Relaxed surfaces of H3NMo3 (R-3m)

Miller indices refer to the conventional cell with roughly a = 3.0 Å, c = 50.5 Å. A slab's termination, or an adsorbate's site, needn't be the most stable one. Unless it was free, the lattice is the bulk crystal's, which may come from another functional.

A (0001) slab (12 H, 12 Mo and 4 N atoms), relaxed in RPBE with the first 18 atoms held:
28
Lattice="2.9485 0 0 0 5.107 0 0 0 31.3723" pbc="T T F"
H 1.474 0.851 10.958
H 0 3.405 10.958
Mo 0 0 12.163
Mo 1.474 2.553 12.163
H 1.474 0.851 13.321
H 0 3.405 13.321
Mo 0 1.702 14.467
Mo 1.474 4.256 14.467
H 1.474 0.851 15.686
H 0 3.405 15.686
Mo 0 0 16.906
Mo 1.474 2.553 16.906
H 1.474 0.851 18.052
H 0 3.405 18.052
Mo 0 1.702 19.209
Mo 1.474 4.256 19.209
H 1.474 0.851 20.415
H 0 3.405 20.415
H 0 0.024 7.52
N 0 5.084 8.54
N 1.474 2.521 8.657
Mo 0 1.74 9.693
Mo 1.474 4.234 9.727
Mo 1.474 2.575 21.645
Mo 0 5.069 21.68
N 1.474 4.288 22.715
N 0 1.725 22.832
H 0 1.679 23.853

A (0001) slab with H added as an adsorbate (25 H, 24 Mo and 8 N atoms), relaxed in RPBE with the first 46 atoms held:
57
Lattice="2.9485 5.107 0 -2.9485 5.107 0 0 0 31.3723" pbc="T T F"
H 0 0.024 6.27
H 0 5.131 6.27
N 0 5.084 7.29
N 0 10.191 7.29
N -1.474 7.628 7.407
N 1.474 7.628 7.407
Mo 0 1.74 8.443
Mo 0 6.847 8.443
Mo -1.474 4.234 8.477
Mo 1.474 4.234 8.477
H 0 3.405 9.708
H -1.474 5.958 9.708
H 1.474 5.958 9.708
H 0 8.512 9.708
Mo 0 0 10.913
Mo -1.474 2.553 10.913
Mo 1.474 2.553 10.913
Mo 0 5.107 10.913
H 0 3.405 12.071
H -1.474 5.958 12.071
H 1.474 5.958 12.071
H 0 8.512 12.071
Mo 0 1.702 13.217
Mo -1.474 4.256 13.217
Mo 1.474 4.256 13.217
Mo 0 6.809 13.217
H 0 3.405 14.436
H -1.474 5.958 14.436
H 1.474 5.958 14.436
H 0 8.512 14.436
Mo 0 0 15.656
Mo -1.474 2.553 15.656
Mo 1.474 2.553 15.656
Mo 0 5.107 15.656
H 0 3.405 16.802
H -1.474 5.958 16.802
H 1.474 5.958 16.802
H 0 8.512 16.802
Mo 0 1.702 17.959
Mo -1.474 4.256 17.959
Mo 1.474 4.256 17.959
Mo 0 6.809 17.959
H 0 3.405 19.165
H -1.474 5.958 19.165
H 1.474 5.958 19.165
H 0 8.512 19.165
Mo -1.474 2.58 20.394
Mo 1.474 2.554 20.401
Mo -2.926 5.094 20.394
Mo -0.022 5.094 20.394
N -1.474 4.256 21.458
N 0 1.702 21.583
N 1.474 4.256 21.584
N 0 6.809 21.583
H -0.029 1.687 22.605
H 1.474 4.289 22.605
H 0.029 6.794 22.605

A (0001) slab with OH added as an adsorbate (25 H, 24 Mo, 8 N and 1 O atoms), relaxed in RPBE with the first 46 atoms held:
58
Lattice="2.9485 5.107 0 -2.9485 5.107 0 0 0 31.3723" pbc="T T F"
H 0 0.024 6.27
H 0 5.131 6.27
N 0 5.084 7.29
N 0 10.191 7.29
N -1.474 7.628 7.407
N 1.474 7.628 7.407
Mo 0 1.74 8.443
Mo 0 6.847 8.443
Mo -1.474 4.234 8.477
Mo 1.474 4.234 8.477
H 0 3.405 9.708
H -1.474 5.958 9.708
H 1.474 5.958 9.708
H 0 8.512 9.708
Mo 0 0 10.913
Mo -1.474 2.553 10.913
Mo 1.474 2.553 10.913
Mo 0 5.107 10.913
H 0 3.405 12.071
H -1.474 5.958 12.071
H 1.474 5.958 12.071
H 0 8.512 12.071
Mo 0 1.702 13.217
Mo -1.474 4.256 13.217
Mo 1.474 4.256 13.217
Mo 0 6.809 13.217
H 0 3.405 14.436
H -1.474 5.958 14.436
H 1.474 5.958 14.436
H 0 8.512 14.436
Mo 0 0 15.656
Mo -1.474 2.553 15.656
Mo 1.474 2.553 15.656
Mo 0 5.107 15.656
H 0 3.405 16.802
H -1.474 5.958 16.802
H 1.474 5.958 16.802
H 0 8.512 16.802
Mo 0 1.702 17.959
Mo -1.474 4.256 17.959
Mo 1.474 4.256 17.959
Mo 0 6.809 17.959
H 0 3.405 19.165
H -1.474 5.958 19.165
H 1.474 5.958 19.165
H 0 8.512 19.165
Mo -1.437 2.603 20.362
Mo 1.44 2.6 20.362
Mo 0.001 5.106 20.37
N 0.001 6.853 21.513
N -1.391 4.244 21.583
N 1.406 4.249 21.578
N 0.001 2.003 21.795
Mo 0.007 0.037 21.935
H -0.008 6.851 22.536
H 0.004 2.552 22.659
O 0.059 0.102 23.889
H 2.138 5.226 24.322

A (0001) slab with OH added as an adsorbate (25 H, 24 Mo, 8 N and 1 O atoms), relaxed in RPBE with the first 46 atoms held:
58
Lattice="2.9485 5.107 0 -2.9485 5.107 0 0 0 31.3723" pbc="T T F"
H 0 0.024 6.27
H 0 5.131 6.27
N 0 5.084 7.29
N 0 10.191 7.29
N -1.474 7.628 7.407
N 1.474 7.628 7.407
Mo 0 1.74 8.443
Mo 0 6.847 8.443
Mo -1.474 4.234 8.477
Mo 1.474 4.234 8.477
H 0 3.405 9.708
H -1.474 5.958 9.708
H 1.474 5.958 9.708
H 0 8.512 9.708
Mo 0 0 10.913
Mo -1.474 2.553 10.913
Mo 1.474 2.553 10.913
Mo 0 5.107 10.913
H 0 3.405 12.071
H -1.474 5.958 12.071
H 1.474 5.958 12.071
H 0 8.512 12.071
Mo 0 1.702 13.217
Mo -1.474 4.256 13.217
Mo 1.474 4.256 13.217
Mo 0 6.809 13.217
H 0 3.405 14.436
H -1.474 5.958 14.436
H 1.474 5.958 14.436
H 0 8.512 14.436
Mo 0 0 15.656
Mo -1.474 2.553 15.656
Mo 1.474 2.553 15.656
Mo 0 5.107 15.656
H 0 3.405 16.802
H -1.474 5.958 16.802
H 1.474 5.958 16.802
H 0 8.512 16.802
Mo 0 1.702 17.959
Mo -1.474 4.256 17.959
Mo 1.474 4.256 17.959
Mo 0 6.809 17.959
H 0 3.405 19.165
H -1.474 5.958 19.165
H 1.474 5.958 19.165
H 0 8.512 19.165
Mo -1.473 2.576 20.391
Mo -2.927 5.09 20.411
Mo -0.021 5.098 20.387
Mo -1.475 7.655 20.399
N -1.464 4.258 21.462
N 0.002 1.7 21.588
N 1.468 4.268 21.593
N -0.001 6.814 21.579
H -0.032 1.636 22.608
H 0.026 6.817 22.601
O 1.445 4.321 23.031
H 0.492 4.214 23.23

A (0001) slab with OH added as an adsorbate (25 H, 24 Mo, 8 N and 1 O atoms), relaxed in RPBE with the first 46 atoms held:
58
Lattice="2.9485 5.107 0 -2.9485 5.107 0 0 0 31.3723" pbc="T T F"
H 0 0.024 6.27
H 0 5.131 6.27
N 0 5.084 7.29
N 0 10.191 7.29
N -1.474 7.628 7.407
N 1.474 7.628 7.407
Mo 0 1.74 8.443
Mo 0 6.847 8.443
Mo -1.474 4.234 8.477
Mo 1.474 4.234 8.477
H 0 3.405 9.708
H -1.474 5.958 9.708
H 1.474 5.958 9.708
H 0 8.512 9.708
Mo 0 0 10.913
Mo -1.474 2.553 10.913
Mo 1.474 2.553 10.913
Mo 0 5.107 10.913
H 0 3.405 12.071
H -1.474 5.958 12.071
H 1.474 5.958 12.071
H 0 8.512 12.071
Mo 0 1.702 13.217
Mo -1.474 4.256 13.217
Mo 1.474 4.256 13.217
Mo 0 6.809 13.217
H 0 3.405 14.436
H -1.474 5.958 14.436
H 1.474 5.958 14.436
H 0 8.512 14.436
Mo 0 0 15.656
Mo -1.474 2.553 15.656
Mo 1.474 2.553 15.656
Mo 0 5.107 15.656
H 0 3.405 16.802
H -1.474 5.958 16.802
H 1.474 5.958 16.802
H 0 8.512 16.802
Mo 0 1.702 17.959
Mo -1.474 4.256 17.959
Mo 1.474 4.256 17.959
Mo 0 6.809 17.959
H 0 3.405 19.165
H -1.474 5.958 19.165
H 1.474 5.958 19.165
H 0 8.512 19.165
Mo -1.444 2.57 20.396
Mo 1.447 2.571 20.386
Mo 0.001 5.075 20.389
Mo 0.001 0.002 20.538
N 1.48 4.259 21.449
N 0.003 1.695 21.466
N -1.481 4.261 21.456
N 0 6.809 21.546
H -0.058 6.791 22.574
H -2.022 6.627 23.925
O -1.193 6.621 24.436
H -1.156 5.724 24.804

A (0001) slab (24 H, 24 Mo and 8 N atoms), relaxed in RPBE with the first 46 atoms held:
56
Lattice="2.9485 5.107 0 -2.9485 5.107 0 0 0 31.3723" pbc="T T F"
H 0 0.024 6.27
H 0 5.131 6.27
N 0 5.084 7.29
N 0 10.191 7.29
N -1.474 7.628 7.407
N 1.474 7.628 7.407
Mo 0 1.74 8.443
Mo 0 6.847 8.443
Mo -1.474 4.234 8.477
Mo 1.474 4.234 8.477
H 0 3.405 9.708
H -1.474 5.958 9.708
H 1.474 5.958 9.708
H 0 8.512 9.708
Mo 0 0 10.913
Mo -1.474 2.553 10.913
Mo 1.474 2.553 10.913
Mo 0 5.107 10.913
H 0 3.405 12.071
H -1.474 5.958 12.071
H 1.474 5.958 12.071
H 0 8.512 12.071
Mo 0 1.702 13.217
Mo -1.474 4.256 13.217
Mo 1.474 4.256 13.217
Mo 0 6.809 13.217
H 0 3.405 14.436
H -1.474 5.958 14.436
H 1.474 5.958 14.436
H 0 8.512 14.436
Mo 0 0 15.656
Mo -1.474 2.553 15.656
Mo 1.474 2.553 15.656
Mo 0 5.107 15.656
H 0 3.405 16.802
H -1.474 5.958 16.802
H 1.474 5.958 16.802
H 0 8.512 16.802
Mo 0 1.702 17.959
Mo -1.474 4.256 17.959
Mo 1.474 4.256 17.959
Mo 0 6.809 17.959
H 0 3.405 19.165
H -1.474 5.958 19.165
H 1.474 5.958 19.165
H 0 8.512 19.165
Mo -1.474 2.579 20.396
Mo 1.474 2.58 20.396
Mo 0 5.074 20.428
Mo 0 10.181 20.429
N -1.474 4.293 21.463
N 1.474 4.293 21.463
N 0 1.73 21.582
N 0 6.837 21.582
H 0 1.682 22.603
H 0 6.784 22.602
